Relaxed point defects in Co3Ni4 (I4/mmm)

Each is one defect in a periodic cell, named by the atoms that it adds and removes. Nearby atoms may have rearranged, and its site needn't be the most stable one. Unless it was free, the lattice is the bulk crystal's, which may come from another functional.

One Co vacancy (Co44Ni60, net moment 121.7 μB), relaxed in r2SCAN:
104
Lattice="-9.8366 -2.4592 0 -2.4592 -9.8366 0 6.1479 -6.1479 12.2564" pbc="T T T"
Co -9.834 -9.834 -0.001
Co -9.837 -7.377 0
Co -7.377 -7.379 -0.001
Co -9.836 -4.919 -0.001
Co -7.376 -4.92 0
Co -4.917 -4.919 -0.001
Co -7.377 -2.459 -0.001
Co -4.918 -2.459 0
Co -2.462 -2.462 -0.001
Co 0 0 -0.001
Ni -8.607 -11.065 1.75
Ni -6.149 -11.067 1.749
Ni -3.691 -11.068 1.741
Ni -6.148 -8.606 1.748
Ni -3.69 -8.605 1.739
Ni -1.228 -8.604 1.741
Ni -6.148 -6.148 1.75
Ni -3.69 -6.148 1.748
Ni -1.229 -6.147 1.749
Ni -8.606 -3.69 1.742
Ni -1.23 -3.689 1.75
Ni -8.606 -8.607 1.751
Ni -8.606 -6.148 1.75
Ni -6.147 -3.689 1.75
Ni -3.689 -3.69 1.751
Ni -9.84 -12.294 3.511
Ni -7.377 -12.297 3.521
Ni -4.915 -12.292 3.523
Ni -7.377 -9.836 3.521
Ni -4.914 -9.838 3.51
Ni -2.459 -9.837 3.498
Ni -7.376 -7.376 3.522
Ni -4.911 -7.384 3.519
Ni -2.458 -7.382 3.51
Ni -0.004 -7.381 3.523
Ni -7.384 -4.912 3.521
Ni -4.92 -4.92 3.522
Ni -2.46 -4.919 3.521
Ni 0.001 -4.918 3.521
Ni -0.002 -2.456 3.511
Co -8.62 -13.525 5.261
Co -6.15 -13.529 5.27
Co -8.611 -11.064 5.262
Co -6.141 -11.069 5.261
Co -3.67 -11.048 5.262
Co -1.25 -11.045 5.264
Co -6.134 -8.608 5.26
Co -3.667 -8.629 5.265
Co -1.247 -8.626 5.262
Co -3.688 -6.162 5.26
Co -1.227 -6.154 5.261
Co -6.147 -6.149 5.264
Co 1.233 -6.146 5.27
Co -1.232 -3.685 5.262
Co 1.23 -3.676 5.261
Co -7.385 -14.762 6.998
Co -4.919 -14.784 6.999
Co -7.408 -12.295 6.999
Co -4.913 -12.289 7.006
Co -0.013 -12.283 7.011
Co -2.466 -12.242 7.002
Co -4.865 -9.842 7.003
Co -0.054 -9.83 7.002
Co -4.906 -7.389 7.012
Co -2.454 -7.43 7.003
Co -0.007 -7.383 7.006
Co 2.488 -7.377 6.999
Co -0.001 -4.888 6.999
Co 2.466 -4.91 6.998
Ni -6.144 -15.991 8.741
Ni -6.151 -13.528 8.733
Ni -3.691 -13.523 8.738
Ni -1.233 -13.519 8.74
Ni 1.229 -13.525 8.741
Ni -6.147 -11.068 8.739
Ni -3.676 -11.053 8.737
Ni 1.223 -11.062 8.74
Ni -1.247 -11.048 8.735
Ni -3.671 -8.625 8.735
Ni -1.243 -8.62 8.737
Ni 1.227 -8.605 8.738
Ni 3.695 -6.152 8.741
Ni -1.227 -6.149 8.739
Ni 1.233 -6.145 8.733
Ni -4.918 -14.756 10.505
Ni -2.459 -14.753 10.505
Ni -0.001 -14.756 10.503
Ni 2.462 -14.758 10.502
Ni -4.917 -12.295 10.502
Ni -2.46 -12.294 10.506
Ni -0.003 -12.293 10.502
Ni 2.46 -12.294 10.503
Ni -4.916 -9.838 10.506
Ni -2.459 -9.837 10.502
Ni -0.002 -9.836 10.506
Ni 2.457 -9.837 10.505
Ni -2.458 -7.38 10.506
Ni -0.001 -7.379 10.502
Ni 2.461 -7.378 10.505
Co 1.228 -13.524 12.245
Co -1.233 -15.988 12.252
Co 1.227 -15.984 12.252
Co 3.688 -13.523 12.252
Co 3.692 -11.063 12.252
